Relaxed surfaces of MgHf3N4 (P63/mmc)

Miller indices refer to the conventional cell with roughly a = 3.2 Å, c = 21.0 Å. A slab's termination, or an adsorbate's site, needn't be the most stable one. Unless it was free, the lattice is the bulk crystal's, which may come from another functional.

A (10-10) slab (24 Hf, 8 Mg and 32 N atoms), relaxed in r2SCAN:
64
Lattice="3.1765 0 0 0 20.8678 0 0 0 30.5887" pbc="T T F"
Hf 0 15.651 7.801
N 1.588 14.237 8.482
N 1.588 17.065 8.482
Hf 0 13.069 9.502
Hf 0 18.233 9.502
N 1.588 11.811 10.341
N 1.588 19.491 10.341
Hf 1.588 15.651 10.385
Mg 0 10.453 11.261
N 0 14.238 11.256
N 0 17.064 11.256
Mg 0 20.848 11.261
N 1.588 1.304 12.08
N 1.588 9.13 12.08
Hf 1.588 12.966 12.198
Hf 1.588 18.336 12.198
Hf 0 2.418 12.963
Hf 0 8.016 12.963
N 0 11.78 13.095
Hf 0 15.651 13.122
N 0 19.522 13.095
N 1.588 3.777 13.796
N 1.588 6.657 13.796
Mg 1.588 10.458 13.95
Mg 1.588 20.843 13.95
N 1.588 14.264 14.025
N 1.588 17.038 14.025
Hf 0 5.217 14.627
N 0 1.334 14.762
N 0 9.1 14.762
Hf 0 13.041 14.923
Hf 0 18.261 14.923
Hf 1.588 2.607 15.666
Hf 1.588 7.827 15.666
N 1.588 11.768 15.827
N 1.588 19.534 15.827
Hf 1.588 15.651 15.962
Mg 0 0.025 16.639
N 0 3.83 16.564
N 0 6.604 16.564
Mg 0 10.409 16.639
N 0 14.211 16.793
N 0 17.091 16.793
N 1.588 1.346 17.493
Hf 1.588 5.217 17.467
N 1.588 9.088 17.493
Hf 1.588 12.852 17.626
Hf 1.588 18.45 17.626
Hf 0 2.532 18.391
Hf 0 7.902 18.391
N 0 11.738 18.509
N 0 19.563 18.509
Mg 1.588 0.019 19.327
N 1.588 3.804 19.333
N 1.588 6.63 19.333
Mg 1.588 10.414 19.327
N 0 1.377 20.248
Hf 0 5.217 20.204
N 0 9.057 20.248
Hf 1.588 2.635 21.086
Hf 1.588 7.799 21.086
N 0 3.803 22.107
N 0 6.631 22.107
Hf 1.588 5.217 22.788

A (0001) slab (12 Hf, 4 Mg and 16 N atoms), relaxed in r2SCAN:
32
Lattice="3.1765 0 0 0 5.5019 0 0 0 35.8678" pbc="T T F"
Mg 0 5.375 7.665
N 1.588 0.841 8.793
N 0 3.74 8.96
Hf 0 1.882 9.856
Hf 1.588 4.567 10.093
N 0 0.043 11.339
N 1.588 2.722 11.295
Hf 1.588 0.926 12.705
Hf 0 3.664 12.723
N 0 0.002 14.118
N 1.588 2.755 14.113
Hf 0 1.836 15.367
Hf 1.588 4.587 15.373
N 1.588 0.918 16.59
N 0 3.668 16.592
Mg 0 0.002 17.934
Mg 1.588 2.749 17.934
N 0 1.833 19.278
N 1.588 4.585 19.276
Hf 1.588 0.915 20.501
Hf 0 3.666 20.495
N 1.588 2.749 21.75
N 0 5.498 21.755
Hf 1.588 4.589 23.145
Hf 0 1.825 23.163
N 1.588 2.708 24.529
N 0 0.029 24.573
Hf 0 3.685 25.774
Hf 1.588 0.869 26.011
N 1.588 4.513 26.908
N 0 1.91 27.075
Mg 1.588 2.878 28.202

A (10-16) slab (30 Hf, 10 Mg and 40 N atoms), relaxed in r2SCAN:
80
Lattice="3.1765 0 0 0 26.6065 0 0 0 29.1587" pbc="T T F"
N 1.588 2.067 8.318
Hf 0 0.987 9.055
N 0 25.42 9.774
Hf 1.588 3.432 9.908
N 0 5.147 10.027
N 0 8.202 10.139
N 1.588 18.154 10.139
Hf 1.588 6.751 10.175
Mg 1.588 9.778 10.267
N 0 11.532 10.32
N 0 14.613 10.333
Hf 1.588 13.018 10.443
Mg 0 23.212 10.441
N 1.588 1.191 10.725
Hf 1.588 16.179 10.659
Hf 1.588 25.728 11.085
Hf 0 18.865 11.251
N 1.588 23.628 11.888
Hf 0 1.796 12.146
N 0 16.798 12.123
N 1.588 3.484 12.212
N 1.588 6.541 12.25
Hf 0 4.989 12.297
Mg 0 8.165 12.412
N 1.588 9.771 12.491
Hf 0 11.274 12.527
N 1.588 12.871 12.523
Mg 1.588 21.439 12.539
Hf 0 14.544 12.745
N 0 26.18 12.742
N 1.588 19.299 12.938
Hf 0 24.074 13.37
Hf 1.588 17.287 13.621
N 0 21.94 14.041
Hf 1.588 0.119 14.32
N 1.588 15.091 14.309
Hf 1.588 3.314 14.443
N 0 1.789 14.46
N 0 4.887 14.484
Mg 1.588 6.477 14.579
Mg 0 19.78 14.579
N 0 8.067 14.675
Hf 1.588 9.64 14.715
N 0 11.165 14.699
Hf 1.588 12.835 14.838
N 1.588 24.469 14.85
N 0 17.62 15.117
Hf 1.588 22.274 15.538
Hf 0 15.486 15.788
N 1.588 20.261 16.221
N 0 13.381 16.417
Hf 0 25.016 16.413
N 1.588 0.083 16.635
Hf 0 1.68 16.631
Mg 1.588 18.121 16.62
N 1.588 3.182 16.668
Mg 0 4.788 16.747
N 1.588 6.412 16.909
Hf 0 7.965 16.862
N 1.588 9.47 16.946
Hf 0 11.158 17.012
N 0 22.762 17.036
N 1.588 15.933 17.27
Hf 0 20.695 17.908
Hf 1.588 13.832 18.074
N 1.588 11.763 18.433
Hf 1.588 23.382 18.5
Mg 0 16.349 18.718
Hf 1.588 26.542 18.716
N 0 1.422 18.838
N 0 24.948 18.825
Mg 1.588 3.176 18.892
N 0 4.752 19.02
Hf 1.588 6.203 18.984
N 1.588 21.406 19.019
N 0 7.807 19.131
Hf 1.588 9.522 19.251
N 0 14.14 19.385
Hf 0 11.967 20.104
N 1.588 10.887 20.84

A (10-12) slab (24 Hf, 8 Mg and 32 N atoms), relaxed in r2SCAN:
64
Lattice="3.1765 0 0 0 21.581 0 0 0 30.2427" pbc="T T F"
N 0 16.189 7.906
Hf 1.588 17.22 8.788
Hf 0 14.558 9.126
N 1.588 13.026 9.428
N 0 18.27 9.987
Hf 0 11.642 10.187
N 1.588 15.702 10.264
N 1.588 10.244 10.656
Mg 0 8.669 11.234
Mg 1.588 19.364 11.15
Hf 0 16.744 11.519
N 1.588 7.19 11.679
Hf 1.588 13.921 11.709
N 0 12.334 12.168
Hf 0 5.868 12.252
N 0 20.473 12.283
N 1.588 17.644 12.647
N 1.588 4.328 12.698
Hf 1.588 10.9 12.794
N 0 15.039 12.95
Hf 0 2.782 13.314
N 0 9.496 13.33
Hf 1.588 21.446 13.262
Mg 1.588 7.995 13.814
Mg 0 18.772 13.793
Hf 1.588 15.996 14.224
N 0 6.47 14.261
Hf 0 13.24 14.353
N 0 0.923 14.62
Hf 1.588 5.017 14.827
N 1.588 11.65 14.864
N 1.588 19.879 14.915
N 0 16.971 15.328
N 0 3.619 15.378
Hf 0 10.252 15.416
N 1.588 14.346 15.622
Hf 1.588 2.029 15.89
N 1.588 8.799 15.982
Hf 0 20.854 16.018
Mg 0 7.273 16.429
Mg 1.588 18.078 16.449
N 1.588 5.773 16.913
Hf 1.588 12.487 16.928
Hf 0 15.404 16.98
N 1.588 0.229 17.293
Hf 0 4.369 17.449
N 0 10.941 17.545
N 0 19.206 17.596
Hf 1.588 9.401 17.991
N 1.588 16.377 17.96
N 1.588 2.935 18.075
Hf 0 1.348 18.533
N 0 8.079 18.563
Hf 1.588 20.106 18.723
Mg 1.588 6.6 19.009
Mg 0 17.486 19.093
N 0 5.025 19.586
N 0 21.148 19.978
Hf 1.588 3.627 20.055
N 1.588 18.58 20.256
N 0 2.243 20.815
Hf 1.588 0.711 21.117
Hf 0 19.63 21.455
N 1.588 20.661 22.336

A (10-11) slab (24 Hf, 8 Mg and 32 N atoms), relaxed in r2SCAN with the first 42 atoms held:
64
Lattice="3.1765 0 0 1.5883 21.0484 0 0 0 30.7256" pbc="T T F"
N 1.588 0.491 11.81
Hf 1.588 14.917 11.862
Mg 3.177 9.625 12.089
N 1.588 18.76 12.368
N 3.177 13.402 12.587
N 1.588 8.176 12.823
Hf 3.177 1.578 12.878
N 3.177 16.193 12.955
Hf 1.588 12.042 13.332
Mg 3.177 19.97 13.453
Hf 3.177 6.849 13.573
N 1.588 2.698 13.95
Hf 1.588 17.313 14.027
N 3.177 10.715 14.082
N 1.588 5.489 14.318
N 3.177 0.131 14.537
Hf 3.177 14.558 14.589
Mg 1.588 9.266 14.816
Hf 3.177 3.974 15.044
N 3.177 18.401 15.096
N 1.588 13.043 15.314
Hf 1.588 1.218 15.605
N 3.177 7.816 15.55
N 1.588 15.833 15.682
Hf 3.177 11.683 16.06
Mg 1.588 19.61 16.18
Hf 1.588 6.489 16.3
N 3.177 2.339 16.678
N 1.588 10.356 16.81
Hf 3.177 16.954 16.755
N 3.177 5.129 17.046
Hf 1.588 14.198 17.316
N 3.177 20.82 17.264
Mg 3.177 8.906 17.544
Hf 1.588 3.614 17.771
N 1.588 18.041 17.823
N 3.177 12.683 18.042
Hf 3.177 0.859 18.333
N 1.588 7.457 18.277
Hf 1.588 11.323 18.787
Mg 3.177 19.251 18.907
Hf 3.177 6.13 19.027
N 3.177 16.758 7.839
Hf 1.588 17.886 8.59
Hf 3.177 15.26 9.236
N 1.588 13.762 9.735
N 3.177 19.078 9.666
N 1.588 16.533 10.225
Hf 3.177 12.485 10.676
Mg 1.588 20.349 10.795
N 1.588 11.125 11.311
Hf 3.177 17.731 11.318
N 1.588 1.977 19.433
N 3.177 10.051 19.527
N 1.588 4.786 19.804
N 1.588 20.514 20.024
Mg 1.588 8.621 20.173
Hf 3.177 3.276 20.483
Hf 1.588 0.59 21.019
N 3.177 7.086 20.994
Hf 1.588 5.754 21.682
N 3.177 1.632 22.181
N 3.177 4.446 22.541
Hf 1.588 2.952 23.035

A (10-15) slab (30 Hf, 10 Mg and 40 N atoms), relaxed in r2SCAN with the first 35 atoms held:
80
Lattice="3.1765 0 0 1.5883 24.9932 0 0 0 28.0709" pbc="T T F"
Mg 3.177 8.712 11.739
N 1.588 10.336 11.711
N 1.588 7.087 11.766
Hf 3.177 2.337 11.93
N 1.588 4.017 11.939
Hf 3.177 5.566 11.862
N 3.177 22.58 12.094
Hf 1.588 17.81 12.244
N 3.177 0.153 12.687
Mg 3.177 20.451 12.887
N 1.588 15.757 13.087
Hf 1.588 23.092 13.53
N 3.177 18.322 13.68
N 3.177 11.892 13.835
Hf 1.588 13.572 13.844
Hf 1.588 10.343 13.912
Mg 1.588 7.198 14.035
N 3.177 8.822 14.008
N 3.177 5.573 14.063
Hf 1.588 0.823 14.227
N 3.177 2.503 14.236
Hf 1.588 4.052 14.159
N 1.588 21.066 14.391
Hf 3.177 16.296 14.541
N 3.177 23.632 14.984
Mg 1.588 18.937 15.184
N 3.177 14.243 15.384
Hf 3.177 21.578 15.826
N 1.588 16.808 15.977
N 1.588 10.378 16.132
Hf 3.177 12.058 16.141
Hf 3.177 8.829 16.209
Mg 3.177 5.684 16.332
N 1.588 7.308 16.305
N 1.588 4.059 16.36
N 1.588 0.283 7.681
Mg 3.177 23.415 8.465
Hf 3.177 0.995 8.645
N 1.588 18.429 8.68
N 3.177 14.934 9.161
N 3.177 11.887 9.418
Hf 1.588 13.368 9.411
Hf 1.588 16.517 9.354
N 3.177 8.581 9.507
Mg 1.588 10.152 9.502
N 3.177 5.533 9.619
Hf 1.588 3.848 9.727
Hf 1.588 7.13 9.652
Hf 3.177 19.234 9.741
N 1.588 24.026 9.853
N 1.588 1.714 10.411
Mg 1.588 21.939 10.72
N 3.177 17.238 10.772
Hf 3.177 24.686 11.178
N 1.588 19.799 11.352
N 1.588 13.404 11.506
Hf 3.177 11.834 11.647
Hf 3.177 15.071 11.576
Hf 3.177 2.572 16.431
Hf 1.588 24.328 16.492
N 1.588 1 16.556
N 3.177 19.61 16.691
Hf 1.588 14.823 16.993
N 1.588 22.172 17.294
N 1.588 12.755 17.493
Mg 3.177 17.455 17.456
N 3.177 15.107 18.289
Hf 1.588 20.171 18.311
Hf 1.588 7.249 18.426
N 3.177 8.841 18.455
Hf 1.588 10.573 18.462
Mg 1.588 4.222 18.573
N 3.177 5.811 18.569
Hf 1.588 1.019 18.658
N 3.177 2.517 18.651
Hf 3.177 22.879 18.715
N 1.588 24.466 18.918
Hf 3.177 13.088 19.135
N 3.177 20.969 19.38
N 1.588 12.021 19.935

A (10-18) slab (36 Hf, 12 Mg and 48 N atoms), relaxed in r2SCAN:
96
Lattice="3.1765 0 0 0 30.3282 0 0 0 28.8275" pbc="T T F"
N 0 15.155 8.042
Hf 1.588 16.414 8.314
N 0 18.08 8.496
N 1.588 1.661 8.643
N 1.588 21.513 8.882
Hf 1.588 19.468 9.068
Hf 0 0.489 9.224
Mg 0 11.24 9.541
N 0 28.608 9.646
N 1.588 12.733 9.817
Hf 0 14.224 9.864
Mg 0 26.363 9.974
Hf 0 22.004 10.092
Hf 1.588 2.783 10.401
N 1.588 15.851 10.356
N 0 19.861 10.633
N 0 4.436 10.748
N 1.588 0.493 10.918
Hf 0 17.514 10.86
Hf 1.588 28.723 11
Hf 1.588 6.01 11.078
N 0 7.428 11.227
Mg 1.588 8.999 11.455
N 1.588 26.554 11.47
N 0 10.714 11.704
N 1.588 22.176 11.833
Mg 1.588 24.335 11.809
Hf 1.588 12.29 11.972
N 0 13.828 12.179
Hf 1.588 20.058 12.179
Hf 0 0.876 12.409
N 1.588 17.781 12.465
Hf 1.588 15.451 12.617
N 1.588 2.525 12.719
N 0 28.953 12.69
Hf 0 4.005 12.982
Hf 0 26.786 13.026
N 1.588 5.549 13.123
N 0 24.596 13.314
Mg 0 7.174 13.424
Mg 0 22.359 13.463
N 1.588 8.742 13.715
N 0 20.136 13.698
Hf 0 10.305 13.88
Hf 0 17.965 13.962
N 1.588 11.81 14.121
N 0 15.731 14.287
Hf 1.588 29.255 14.344
Hf 0 13.435 14.484
N 1.588 26.96 14.54
N 0 0.553 14.706
Hf 1.588 2.057 14.947
Hf 1.588 24.725 14.865
N 0 3.62 15.113
N 1.588 22.555 15.129
Mg 1.588 5.188 15.404
Mg 1.588 20.332 15.365
N 1.588 18.095 15.514
N 0 6.813 15.705
Hf 1.588 8.358 15.845
Hf 1.588 15.905 15.802
N 0 9.837 16.108
N 1.588 13.737 16.138
Hf 0 27.24 16.21
Hf 1.588 11.486 16.418
N 0 24.909 16.362
Hf 0 22.632 16.648
N 1.588 28.863 16.648
Hf 0 0.072 16.856
Mg 0 18.356 17.019
N 0 20.514 16.994
N 1.588 1.648 17.123
Mg 0 3.364 17.372
N 0 16.136 17.358
N 1.588 4.934 17.6
Hf 0 6.352 17.749
Hf 0 13.967 17.827
N 0 11.87 17.909
Hf 1.588 25.177 17.967
N 1.588 7.926 18.079
N 1.588 22.829 18.195
Hf 0 9.579 18.426
N 0 26.84 18.471
Hf 1.588 20.687 18.735
Mg 1.588 16.328 18.854
Hf 1.588 28.466 18.964
N 0 29.957 19.011
N 1.588 14.083 19.182
Mg 1.588 1.122 19.286
Hf 1.588 11.873 19.603
Hf 0 23.223 19.759
N 0 21.178 19.946
N 0 10.701 20.185
N 1.588 24.611 20.331
Hf 0 26.276 20.514
N 1.588 27.536 20.786
